Relaxed structures: Fm-3m LiCl(100) on P42/mmc PtS(110)

7 cells of LiCl(100) on 3 of PtS(110), with [013] along [1-1-1]; the film is strained by +2.4% and −2.5% in the plane and +0.3% along its normal. The learned potential PET-MAD placed the film on the substrate, for up to three pairs of terminations. DFT then relaxed up to 6 Å on each side of the interface, with the rest of the substrate held and the rest of the film rigid, and the same atoms of each slab alone.

The interface (56 Cl, 56 Li, 54 Pt and 54 S atoms), relaxed in r2SCAN+rVV10:
220
Lattice="4.9164 6.1213 0 -9.8329 6.1213 0 0 0 53.76" pbc="T T F"
Pt -6.532 5.683 6.519
Pt -1.615 5.683 6.519
Pt 3.301 5.683 6.519
S -0.203 1.291 6.586
S -4.732 4.382 6.595
S 0.184 4.382 6.595
S -5.119 7.413 6.586
S -0.203 7.413 6.586
S -4.732 10.504 6.595
Pt -1.168 2.947 7.848
Pt -6.084 9.069 7.848
Pt -1.168 9.069 7.848
Pt -8.697 6.05 7.954
Pt -3.781 6.05 7.954
Pt 1.136 6.05 7.954
S -2.407 4.539 9.143
S 2.509 4.539 9.143
S -7.415 7.635 9.126
S -2.499 7.635 9.126
S 2.417 7.635 9.126
S -2.407 10.661 9.143
Pt -6.127 6.115 10.33
Pt -1.21 6.115 10.33
Pt 3.706 6.115 10.33
Pt -3.669 3.052 10.372
Pt 1.247 3.052 10.372
Pt -3.669 9.173 10.372
S 0 1.53 11.575
S -4.916 4.591 11.575
S 0 4.591 11.575
S -4.916 7.652 11.575
S 0 7.652 11.575
S -4.916 10.712 11.575
Pt -1.229 3.061 12.804
Pt -8.604 6.121 12.804
Pt -3.687 6.121 12.804
Pt 1.229 6.121 12.804
Pt -6.145 9.182 12.804
Pt -1.229 9.182 12.804
S -2.458 1.53 14.033
S -7.375 4.591 14.033
S -2.458 4.591 14.033
S 2.458 4.591 14.033
S -7.375 7.652 14.033
S -2.458 7.652 14.033
Pt -3.687 3.061 15.262
Pt 1.229 3.061 15.262
Pt -6.145 6.121 15.262
Pt -1.229 6.121 15.262
Pt 3.687 6.121 15.262
Pt -3.687 9.182 15.262
S 0 1.53 16.491
S -4.916 4.591 16.491
S 0 4.591 16.491
S -4.916 7.652 16.491
S 0 7.652 16.491
S -4.916 10.712 16.491
Pt -1.229 3.061 17.721
Pt -8.604 6.121 17.721
Pt -3.687 6.121 17.721
Pt 1.229 6.121 17.721
Pt -6.145 9.182 17.721
Pt -1.229 9.182 17.721
S -2.458 1.53 18.95
S -7.375 4.591 18.95
S -2.458 4.591 18.95
S 2.458 4.591 18.95
S -7.375 7.652 18.95
S -2.458 7.652 18.95
Pt -3.687 3.061 20.179
Pt 1.229 3.061 20.179
Pt -6.145 6.121 20.179
Pt -1.229 6.121 20.179
Pt 3.687 6.121 20.179
Pt -3.687 9.182 20.179
S 0 1.53 21.408
S -4.916 4.591 21.408
S 0 4.591 21.408
S -4.916 7.652 21.408
S 0 7.652 21.408
S -4.916 10.712 21.408
Pt -8.594 6.106 22.638
Pt -3.684 6.132 22.648
Pt 1.26 6.124 22.592
Pt -6.176 9.177 22.605
Pt -1.194 3.058 22.651
Pt -1.225 9.19 22.657
S 2.411 4.58 23.816
S -7.394 7.639 23.834
S 2.5 7.612 23.843
S -7.368 4.602 23.91
S -2.443 4.594 23.855
S -2.46 7.679 23.892
Pt -3.693 3.027 25.001
Pt 1.016 3.063 24.954
Pt -6.014 6.108 25.086
Pt 3.7 6.057 25.098
Pt -3.698 9.185 25.136
Pt -1.276 6.137 25.152
S -4.671 4.653 26.245
S -0.054 1.504 26.311
S -0.153 4.51 26.345
S -4.809 7.6 26.373
S 0.002 7.676 26.353
Pt -6.625 8.867 26.378
S -5.152 10.56 26.407
Pt -1.423 2.945 27.396
Pt -0.787 9.385 27.659
Li 0.628 5.817 28.286
Li -3.631 6.622 28.512
Cl 2.472 7.306 28.857
Li -5.907 10.716 28.905
Cl -2.262 4.573 29.014
Cl -5.743 5.175 29.247
Cl -1.46 7.812 29.342
Cl 1.664 3.7 29.383
Li -6.948 7.609 29.429
Li -0.157 2.143 29.53
Li -3.931 3.002 29.544
Cl -8.969 6.145 29.476
Cl -4.766 8.695 29.554
Li -2.893 10.126 29.653
Cl -0.596 2.302 31.881
Cl -4.06 3.079 31.887
Li 1.556 3.683 31.905
Cl 0.152 5.775 31.916
Li -1.95 4.503 31.96
Cl 3.657 4.903 31.993
Li -5.474 5.296 31.993
Li -9.001 6.146 31.966
Cl -3.38 6.538 31.974
Cl -6.901 7.46 31.951
Li -1.289 7.838 31.965
Li -4.777 8.728 31.995
Cl -2.645 10.068 32.017
Li 2.285 6.978 32.062
Li -0.561 2.233 34.5
Li -4.072 3.107 34.5
Cl 1.546 3.544 34.5
Cl -1.965 4.419 34.5
Li 3.653 4.856 34.5
Cl -5.477 5.293 34.5
Li 0.142 5.731 34.5
Cl -8.989 6.168 34.5
Li -3.37 6.605 34.5
Cl 2.249 7.042 34.5
Li -6.882 7.479 34.5
Cl -1.263 7.917 34.5
Cl -4.775 8.791 34.5
Li -2.668 10.103 34.5
Cl -0.561 2.233 37.05
Cl -4.072 3.107 37.05
Li 1.546 3.544 37.05
Li -1.965 4.419 37.05
Cl 3.653 4.856 37.05
Li -5.477 5.293 37.05
Cl 0.142 5.731 37.05
Li -8.989 6.168 37.05
Cl -3.37 6.605 37.05
Li 2.249 7.042 37.05
Cl -6.882 7.479 37.05
Li -1.263 7.917 37.05
Li -4.775 8.791 37.05
Cl -2.668 10.103 37.05
Li -0.561 2.233 39.6
Li -4.072 3.107 39.6
Cl 1.546 3.544 39.6
Cl -1.965 4.419 39.6
Li 3.653 4.856 39.6
Cl -5.477 5.293 39.6
Li 0.142 5.731 39.6
Cl -8.989 6.168 39.6
Li -3.37 6.605 39.6
Cl 2.249 7.042 39.6
Li -6.882 7.479 39.6
Cl -1.263 7.917 39.6
Cl -4.775 8.791 39.6
Li -2.668 10.103 39.6
Cl -0.561 2.233 42.15
Cl -4.072 3.107 42.15
Li 1.546 3.544 42.15
Li -1.965 4.419 42.15
Cl 3.653 4.856 42.15
Li -5.477 5.293 42.15
Cl 0.142 5.731 42.15
Li -8.989 6.168 42.15
Cl -3.37 6.605 42.15
Li 2.249 7.042 42.15
Cl -6.882 7.479 42.15
Li -1.263 7.917 42.15
Li -4.775 8.791 42.15
Cl -2.668 10.103 42.15
Li -0.555 2.239 44.738
Li -4.066 3.113 44.738
Cl 1.546 3.543 44.672
Cl -1.965 4.418 44.672
Li 3.659 4.862 44.738
Cl -5.477 5.292 44.672
Li 0.148 5.736 44.738
Cl -8.989 6.167 44.672
Li -3.364 6.611 44.738
Cl 2.249 7.041 44.672
Li -6.876 7.485 44.738
Cl -1.263 7.916 44.672
Cl -4.775 8.79 44.672
Li -2.662 10.109 44.738
Li 1.547 3.549 47.103
Li -1.965 4.423 47.103
Li -5.476 5.298 47.103
Li -8.988 6.172 47.103
Li 2.249 7.047 47.103
Li -1.262 7.921 47.103
Li -4.774 8.796 47.103
Cl -0.559 2.231 47.283
Cl -4.071 3.106 47.283
Cl 3.655 4.854 47.283
Cl 0.144 5.729 47.283
Cl -3.368 6.603 47.283
Cl -6.88 7.478 47.283
Cl -2.666 10.101 47.283

The strained slab of Fm-3m LiCl(100) alone (56 Cl and 56 Li atoms), relaxed in r2SCAN+rVV10:
112
Lattice="4.9164 6.1213 0 -9.8329 6.1213 0 0 0 32" pbc="T T F"
Cl 1.559 3.541 7.042
Cl -1.954 4.405 7.05
Cl -5.464 5.288 7.041
Cl -8.972 6.167 7.045
Cl 2.262 7.031 7.041
Cl -1.246 7.914 7.04
Cl -4.762 8.789 7.045
Li -0.542 2.212 7.229
Li -4.063 3.118 7.232
Li 3.661 4.86 7.229
Li 0.152 5.726 7.229
Li -3.358 6.607 7.231
Li -6.865 7.479 7.237
Li -2.652 10.095 7.231
Li 1.553 3.552 9.576
Li -1.952 4.412 9.574
Li -5.464 5.294 9.582
Li -8.979 6.171 9.576
Li 2.259 7.042 9.58
Li -1.252 7.916 9.575
Li -4.761 8.79 9.587
Cl -0.546 2.225 9.653
Cl -4.057 3.098 9.655
Cl 3.668 4.847 9.657
Cl 0.155 5.721 9.656
Cl -3.356 6.596 9.653
Cl -6.866 7.47 9.656
Cl -2.651 10.094 9.655
Li -0.547 2.226 12.177
Li -4.059 3.1 12.177
Cl 1.56 3.537 12.177
Cl -1.952 4.412 12.177
Li 3.667 4.849 12.177
Cl -5.463 5.286 12.177
Li 0.155 5.724 12.177
Cl -8.975 6.161 12.177
Li -3.356 6.598 12.177
Cl 2.262 7.035 12.177
Li -6.868 7.473 12.177
Cl -1.249 7.91 12.177
Cl -4.761 8.784 12.177
Li -2.654 10.096 12.177
Cl -0.547 2.226 14.727
Cl -4.059 3.1 14.727
Li 1.56 3.537 14.727
Li -1.952 4.412 14.727
Cl 3.667 4.849 14.727
Li -5.463 5.286 14.727
Cl 0.155 5.724 14.727
Li -8.975 6.161 14.727
Cl -3.356 6.598 14.727
Li 2.262 7.035 14.727
Cl -6.868 7.473 14.727
Li -1.249 7.91 14.727
Li -4.761 8.784 14.727
Cl -2.654 10.096 14.727
Li -0.547 2.226 17.277
Li -4.059 3.1 17.277
Cl 1.56 3.537 17.277
Cl -1.952 4.412 17.277
Li 3.667 4.849 17.277
Cl -5.463 5.286 17.277
Li 0.155 5.724 17.277
Cl -8.975 6.161 17.277
Li -3.356 6.598 17.277
Cl 2.262 7.035 17.277
Li -6.868 7.473 17.277
Cl -1.249 7.91 17.277
Cl -4.761 8.784 17.277
Li -2.654 10.096 17.277
Cl -0.547 2.226 19.827
Cl -4.059 3.1 19.827
Li 1.56 3.537 19.827
Li -1.952 4.412 19.827
Cl 3.667 4.849 19.827
Li -5.463 5.286 19.827
Cl 0.155 5.724 19.827
Li -8.975 6.161 19.827
Cl -3.356 6.598 19.827
Li 2.262 7.035 19.827
Cl -6.868 7.473 19.827
Li -1.249 7.91 19.827
Li -4.761 8.784 19.827
Cl -2.654 10.096 19.827
Cl 1.56 3.536 22.349
Cl -1.952 4.411 22.349
Cl -5.463 5.285 22.349
Cl -8.975 6.16 22.349
Cl 2.262 7.034 22.349
Cl -1.249 7.909 22.349
Cl -4.761 8.783 22.349
Li -0.541 2.232 22.415
Li -4.053 3.106 22.415
Li 3.673 4.855 22.415
Li 0.161 5.729 22.415
Li -3.35 6.604 22.415
Li -6.862 7.478 22.415
Li -2.648 10.102 22.415
Li 1.561 3.542 24.78
Li -1.951 4.416 24.78
Li -5.463 5.291 24.78
Li -8.975 6.165 24.78
Li 2.263 7.04 24.78
Li -1.249 7.914 24.78
Li -4.76 8.789 24.78
Cl -0.545 2.224 24.96
Cl -4.057 3.099 24.96
Cl 3.669 4.847 24.96
Cl 0.157 5.722 24.96
Cl -3.354 6.596 24.96
Cl -6.866 7.471 24.96
Cl -2.652 10.094 24.96
